Relaxed structures from a DFT study of the etch step HBr(g) → Br (on 2 Mo) + H (on 1 N) (HBr splitting its H-Br bond, starting over Mo and N) on bare β-Mo2N(001)

They can include metastable forms and reference structures, such as a clean host or a free molecule. Learned potentials proposed many of the starting structures, and made any amorphous part.

A slab (64 Mo and 32 N atoms), relaxed in r2SCAN+rVV10 with the first 48 atoms held:
96
Lattice="12.0144 0 0 0 12.0144 0 0 0 22.5" pbc="T T F"
Mo 3.004 0 6
Mo 9.011 0 6
Mo 0 3.004 6
Mo 6.007 3.004 6
Mo 3.004 6.007 6
Mo 9.011 6.007 6
Mo 0 9.011 6
Mo 6.007 9.011 6
N 4.505 1.502 6.111
N 10.513 1.502 6.111
N 1.502 4.505 6.111
N 7.509 4.505 6.111
N 4.505 7.509 6.111
N 10.513 7.509 6.111
N 1.502 10.513 6.111
N 7.509 10.513 6.111
Mo 0 0 6.221
Mo 6.007 0 6.221
Mo 3.004 3.004 6.221
Mo 9.011 3.004 6.221
Mo 0 6.007 6.221
Mo 6.007 6.007 6.221
Mo 3.004 9.011 6.221
Mo 9.011 9.011 6.221
Mo 1.502 1.502 7.975
Mo 7.509 1.502 7.975
Mo 4.505 4.505 7.975
Mo 10.513 4.505 7.975
Mo 1.502 7.509 7.975
Mo 7.509 7.509 7.975
Mo 4.505 10.513 7.975
Mo 10.513 10.513 7.975
N 3.004 0 8.085
N 9.011 0 8.085
N 0 3.004 8.085
N 6.007 3.004 8.085
N 3.004 6.007 8.085
N 9.011 6.007 8.085
N 0 9.011 8.085
N 6.007 9.011 8.085
Mo 4.505 1.502 8.196
Mo 10.513 1.502 8.196
Mo 1.502 4.505 8.196
Mo 7.509 4.505 8.196
Mo 4.505 7.509 8.196
Mo 10.513 7.509 8.196
Mo 1.502 10.513 8.196
Mo 7.509 10.513 8.196
N 1.501 1.502 10.077
N 7.509 1.502 10.077
N 4.505 4.506 10.077
N 10.513 4.506 10.077
N 1.502 7.509 10.077
N 7.509 7.509 10.077
N 4.505 10.513 10.077
N 10.512 10.513 10.077
Mo 0 0 10.18
Mo 6.008 -0.001 10.18
Mo 3.003 3.004 10.18
Mo 9.012 3.003 10.18
Mo 0.001 6.007 10.18
Mo 6.007 6.007 10.18
Mo 3.004 9.01 10.18
Mo 9.011 9.011 10.18
Mo 3.004 0 10.306
Mo 9.011 0 10.306
Mo 0 3.004 10.306
Mo 6.007 3.003 10.306
Mo 3.003 6.007 10.306
Mo 9.011 6.007 10.306
Mo 0 9.011 10.306
Mo 6.007 9.011 10.306
Mo 4.505 1.503 11.964
Mo 10.512 1.502 11.964
Mo 1.502 4.505 11.965
Mo 7.509 4.505 11.963
Mo 4.505 7.509 11.964
Mo 10.513 7.509 11.964
Mo 1.502 10.513 11.963
Mo 7.509 10.513 11.964
Mo 1.501 1.501 12.067
Mo 7.508 1.502 12.067
Mo 4.507 4.507 12.067
Mo 10.511 4.505 12.067
Mo 1.501 7.51 12.067
Mo 7.509 7.509 12.067
Mo 4.505 10.514 12.067
Mo 10.513 10.512 12.067
N -0.001 0 12.361
N 6.007 0.001 12.361
N 3.003 3.004 12.36
N 9.01 3.003 12.361
N -0.001 6.007 12.359
N 6.008 6.008 12.361
N 3.003 9.011 12.361
N 9.01 9.011 12.361
